Relaxed surfaces of WRh (Pmma)

Miller indices refer to the conventional cell with roughly a = 4.5 Å, b = 2.8 Å, c = 4.8 Å. A slab's termination, or an adsorbate's site, needn't be the most stable one. Unless it was free, the lattice is the bulk crystal's, which may come from another functional.

A (100) slab (4 Rh and 4 W atoms), relaxed in RPBE:
8
Lattice="2.7756 0 0 0 4.8656 0 0 0 21.4568" pbc="T T F"
Rh 1.388 3.296 7.368
W 0 0.826 7.522
W 0 4.031 9.525
Rh 1.388 1.572 9.644
Rh 1.388 3.293 11.813
W 0 0.835 11.931
W 0 4.04 13.935
Rh 1.388 1.57 14.089

A (100) slab with H2O added as an adsorbate (2 H, 1 O, 16 Rh and 16 W atoms), relaxed in RPBE with the first 16 atoms held:
35
Lattice="5.5513 4.8656 0 -5.5513 4.8656 0 0 0 21.4568" pbc="T T F"
Rh -1.388 3.296 6.118
Rh 1.388 3.296 6.118
Rh -1.388 8.161 6.118
Rh 1.388 8.161 6.118
W 0 0.826 6.272
W -2.776 5.691 6.272
W 0 5.691 6.272
W 2.776 5.691 6.272
W -2.776 4.031 8.275
W 0 4.031 8.275
W 2.776 4.031 8.275
W 0 8.896 8.275
Rh -1.388 1.572 8.394
Rh 1.388 1.572 8.394
Rh -1.388 6.438 8.394
Rh 1.388 6.438 8.394
Rh -1.382 3.297 10.566
Rh 1.38 3.298 10.567
Rh -1.388 8.159 10.555
Rh 1.389 8.161 10.554
W 0 0.839 10.672
W -2.777 5.704 10.666
W 0.001 5.689 10.713
W 2.777 5.706 10.665
W -2.786 4.047 12.676
W -0.002 3.996 12.749
W 2.782 4.049 12.674
W 0.001 8.916 12.69
Rh -1.392 1.554 12.834
Rh 1.394 1.554 12.829
Rh -1.394 6.47 12.826
Rh 1.398 6.466 12.825
O 0.016 4.122 15.152
H 0.587 4.906 15.281
H 0.577 3.357 15.389

A (100) slab with H2O added as an adsorbate (2 H, 1 O, 16 Rh and 16 W atoms), relaxed in RPBE with the first 16 atoms held:
35
Lattice="5.5513 4.8656 0 -5.5513 4.8656 0 0 0 21.4568" pbc="T T F"
Rh -1.388 3.296 6.118
Rh 1.388 3.296 6.118
Rh -1.388 8.161 6.118
Rh 1.388 8.161 6.118
W 0 0.826 6.272
W -2.776 5.691 6.272
W 0 5.691 6.272
W 2.776 5.691 6.272
W -2.776 4.031 8.275
W 0 4.031 8.275
W 2.776 4.031 8.275
W 0 8.896 8.275
Rh -1.388 1.572 8.394
Rh 1.388 1.572 8.394
Rh -1.388 6.438 8.394
Rh 1.388 6.438 8.394
Rh -1.388 3.291 10.56
Rh 1.388 3.283 10.569
Rh -1.388 8.156 10.56
Rh 1.388 8.153 10.554
W 0.009 0.835 10.681
W -2.785 5.701 10.681
W 0.001 5.697 10.676
W 2.775 5.697 10.676
W -2.766 4.024 12.675
W -0.008 4.05 12.684
W 2.784 4.05 12.684
W -0.01 8.89 12.675
Rh -1.392 1.566 12.829
Rh -1.383 6.431 12.829
Rh 1.388 6.438 12.844
Rh 1.388 1.586 12.88
O 1.388 1.737 15.488
H 0.619 1.148 15.594
H -3.394 6.013 15.594

A (100) slab with NH3 added as an adsorbate (3 H, 1 N, 16 Rh and 16 W atoms), relaxed in RPBE with the first 16 atoms held:
36
Lattice="5.5513 4.8656 0 -5.5513 4.8656 0 0 0 21.4568" pbc="T T F"
Rh -1.388 3.296 6.118
Rh 1.388 3.296 6.118
Rh -1.388 8.161 6.118
Rh 1.388 8.161 6.118
W 0 0.826 6.272
W -2.776 5.691 6.272
W 0 5.691 6.272
W 2.776 5.691 6.272
W -2.776 4.031 8.275
W 0 4.031 8.275
W 2.776 4.031 8.275
W 0 8.896 8.275
Rh -1.388 1.572 8.394
Rh 1.388 1.572 8.394
Rh -1.388 6.438 8.394
Rh 1.388 6.438 8.394
Rh -1.395 3.298 10.563
Rh 1.389 3.294 10.551
Rh -1.389 8.16 10.551
Rh 1.395 8.163 10.563
W -0.003 0.842 10.662
W -2.776 5.686 10.722
W 0.003 5.708 10.662
W 2.776 5.705 10.671
W 0.008 4.046 12.67
W 2.776 4.052 12.692
W -0.008 8.912 12.67
Rh -1.378 1.55 12.833
Rh 1.378 1.608 12.824
W -2.776 3.984 12.778
Rh 1.378 6.415 12.833
Rh -1.378 6.473 12.824
N -2.776 4.117 15.116
H -2.776 3.179 15.524
H -3.602 4.615 15.453
H -1.949 4.615 15.453

A (100) slab with NH3 added as an adsorbate (3 H, 1 N, 16 Rh and 16 W atoms), relaxed in RPBE with the first 16 atoms held:
36
Lattice="5.5513 4.8656 0 -5.5513 4.8656 0 0 0 21.4568" pbc="T T F"
Rh -1.388 3.296 6.118
Rh 1.388 3.296 6.118
Rh -1.388 8.161 6.118
Rh 1.388 8.161 6.118
W 0 0.826 6.272
W -2.776 5.691 6.272
W 0 5.691 6.272
W 2.776 5.691 6.272
W -2.776 4.031 8.275
W 0 4.031 8.275
W 2.776 4.031 8.275
W 0 8.896 8.275
Rh -1.388 1.572 8.394
Rh 1.388 1.572 8.394
Rh -1.388 6.438 8.394
Rh 1.388 6.438 8.394
Rh -1.388 8.152 10.55
Rh -1.388 3.272 10.575
Rh 1.388 3.29 10.56
Rh 1.387 8.156 10.56
W -0.012 0.837 10.68
W -2.769 5.694 10.673
W -0.007 5.694 10.673
W 2.788 5.703 10.68
W 2.761 4.024 12.668
W -2.787 4.052 12.686
W 0.012 4.052 12.686
W 0.014 8.889 12.668
Rh 1.401 1.561 12.831
Rh 1.375 6.427 12.831
Rh -1.388 1.619 12.946
Rh -1.388 6.43 12.85
N -1.388 1.602 15.228
H -0.557 1.113 15.566
H -1.388 2.544 15.62
H 3.333 5.978 15.566
